Relaxed surfaces of Ho2In3 (P4/m)

Miller indices refer to the conventional cell with roughly a = 7.5 Å, c = 4.6 Å. A slab's termination, or an adsorbate's site, needn't be the most stable one. Unless it was free, the lattice is the bulk crystal's, which may come from another functional.

A (121) slab (16 Ho and 24 In atoms), relaxed in r2SCAN:
40
Lattice="8.751 0 0 -4.007 10.7864 0 0 0 23.7456" pbc="T T F"
In 0.479 3.437 7.603
In 0.369 0.468 7.723
In 3.256 1.043 7.741
In 4.18 7.187 7.833
Ho 6.365 1.946 7.882
In 6.68 5.244 7.855
Ho 1.037 6.592 7.859
In 1.24 9.675 7.942
Ho 3.58 4.142 7.954
Ho -1.767 8.701 7.969
Ho 3.608 9.447 9.993
In 5.553 3.822 10.445
In 2.404 2.74 10.482
In 2.922 6.05 10.457
In 7.978 1.742 10.584
Ho 0.009 4.824 10.553
In 0.276 8.233 10.572
Ho 4.819 0.663 10.732
Ho 5.954 6.976 10.678
In -2.122 10.246 10.672
Ho 2.297 7.754 13.014
Ho 1.162 1.441 13.067
In 5.231 8.957 13.074
In 6.84 0.184 13.173
Ho 7.107 3.593 13.193
In -0.862 6.674 13.162
In 4.194 2.367 13.288
In 1.563 4.594 13.3
In 4.712 5.677 13.263
Ho -0.499 9.756 13.752
Ho 3.536 4.275 15.792
In 1.869 9.528 15.804
Ho -3.875 10.502 15.776
In 2.936 1.23 15.913
Ho 6.079 1.824 15.886
In 0.436 3.172 15.891
Ho 0.751 6.47 15.864
In 3.86 7.374 16.004
In -2.004 7.949 16.022
In 6.637 4.98 16.143

A (210) slab (32 Ho and 48 In atoms), relaxed in r2SCAN:
80
Lattice="4.556 0 0 0 33.4132 0 0 0 28.7053" pbc="T T F"
In 0 33.385 7.835
In 2.278 14.015 8.063
In 2.278 30.991 8.117
Ho 0 28.604 8.402
Ho 0 11.779 8.457
In 2.278 9.542 8.725
In 2.278 26.297 8.671
Ho 0 7.31 9.115
Ho 0 24.011 9.073
Ho 0 2.759 9.355
In 2.278 5.061 9.486
Ho 0 19.42 9.469
In 2.278 21.731 9.477
In 2.278 17.116 10.005
In 2.278 0.36 10.053
Ho 0 14.899 10.117
Ho 0 31.463 10.393
In 2.278 12.355 10.638
In 2.278 29.054 10.597
In 0 26.632 10.916
In 0 9.908 10.988
In 2.278 24.285 11.331
In 2.278 7.565 11.389
In 2.278 2.954 11.801
Ho 0 5.176 11.87
In 2.278 19.684 11.852
Ho 0 21.91 11.867
Ho 0 17.502 12.421
Ho 0 0.809 12.454
In 2.278 15.076 12.577
In 2.278 31.772 12.691
Ho 0 12.524 12.814
Ho 0 29.18 12.831
In 2.278 10.381 13.469
In 2.278 27.087 13.454
Ho 0 24.932 13.599
Ho 0 8.195 13.655
In 2.278 5.819 14.045
In 2.278 22.553 14.007
In 0 20.048 14.347
In 0 3.342 14.358
In 2.278 0.837 14.698
In 2.278 17.57 14.66
Ho 0 15.194 15.05
Ho 0 31.871 15.106
In 2.278 13.008 15.236
In 2.278 29.716 15.251
Ho 0 10.865 15.891
Ho 0 27.622 15.874
In 2.278 25.031 16.014
In 2.278 8.314 16.128
Ho 0 5.887 16.285
Ho 0 22.581 16.251
Ho 0 1.48 16.838
Ho 0 18.214 16.835
In 2.278 3.705 16.853
In 2.278 20.435 16.904
In 2.278 15.824 17.316
In 2.278 32.517 17.375
In 0 13.482 17.718
In 0 30.171 17.79
In 2.278 11.034 18.067
In 2.278 27.749 18.108
Ho 0 25.339 18.313
Ho 0 8.491 18.588
In 2.278 6.273 18.7
In 2.278 23.029 18.652
In 2.278 1.658 19.228
Ho 0 3.969 19.236
In 2.278 18.328 19.219
Ho 0 20.631 19.351
Ho 0 16.079 19.59
Ho 0 32.791 19.633
In 2.278 13.847 19.98
In 2.278 30.506 20.034
Ho 0 11.61 20.248
Ho 0 28.198 20.304
In 2.278 9.374 20.643
In 2.278 25.811 20.588
In 0 23.417 20.87

A (310) slab (20 Ho and 30 In atoms), relaxed in r2SCAN:
50
Lattice="4.556 0 0 0 23.6267 0 0 0 25.1683" pbc="T T F"
In 2.278 12.135 7.696
Ho 0 14.484 7.678
Ho 0 18.987 7.707
In 0 9.236 7.82
Ho 0 4.558 7.943
In 2.278 2.267 7.955
In 2.278 6.876 7.972
In 2.278 16.688 7.972
Ho 0 23.602 7.988
In 2.278 21.296 8.055
Ho 0 11.721 9.821
In 2.278 9.423 10.127
In 2.278 14.259 10.09
In 2.278 18.931 10.067
In 0 2.315 10.217
In 2.278 4.744 10.242
Ho 0 7.167 10.255
In 2.278 23.548 10.253
Ho 0 16.684 10.371
Ho 0 21.137 10.446
In 2.278 11.816 12.287
Ho 0 4.506 12.508
In 2.278 16.344 12.527
Ho 0 0.247 12.596
In 2.278 7.088 12.584
Ho 0 13.929 12.572
In 0 18.901 12.584
In 2.278 21.458 12.642
Ho 0 9.67 12.661
In 2.278 2.36 12.881
Ho 0 16.665 14.722
Ho 0 21.119 14.797
Ho 0 7.009 14.913
In 2.278 9.432 14.926
In 2.278 14.254 14.916
In 2.278 4.753 15.041
In 0 11.861 14.952
In 2.278 18.872 15.101
In 2.278 23.544 15.078
Ho 0 2.455 15.347
In 2.278 16.507 17.114
In 2.278 7.3 17.196
Ho 0 9.618 17.225
In 2.278 11.909 17.213
Ho 0 14.201 17.18
In 2.278 21.114 17.196
In 0 4.94 17.349
In 2.278 2.041 17.472
Ho 0 18.815 17.461
Ho 0 23.319 17.49

A (100) slab (8 Ho and 12 In atoms), relaxed in r2SCAN with the first 8 atoms held:
20
Lattice="4.556 0 0 0 7.4714 0 0 0 29.52" pbc="T T F"
Ho 0 6.006 12.362
In 2.278 0.763 12.779
Ho 0 2.78 13.676
In 2.278 5.109 14.379
In 0 0 15.141
In 2.278 2.362 15.904
Ho 0 4.692 16.606
In 2.278 6.709 17.504
In 0 7.47 7.846
In 2.278 2.287 8.517
Ho 0 4.53 9.009
In 2.278 6.69 10.005
Ho 0 1.532 10.595
In 2.278 3.765 11.384
Ho 0 1.434 17.919
In 2.278 3.76 18.827
Ho 0 6.071 19.876
In 2.278 0.767 20.249
Ho 0 2.821 21.053
In 2.278 4.951 21.738
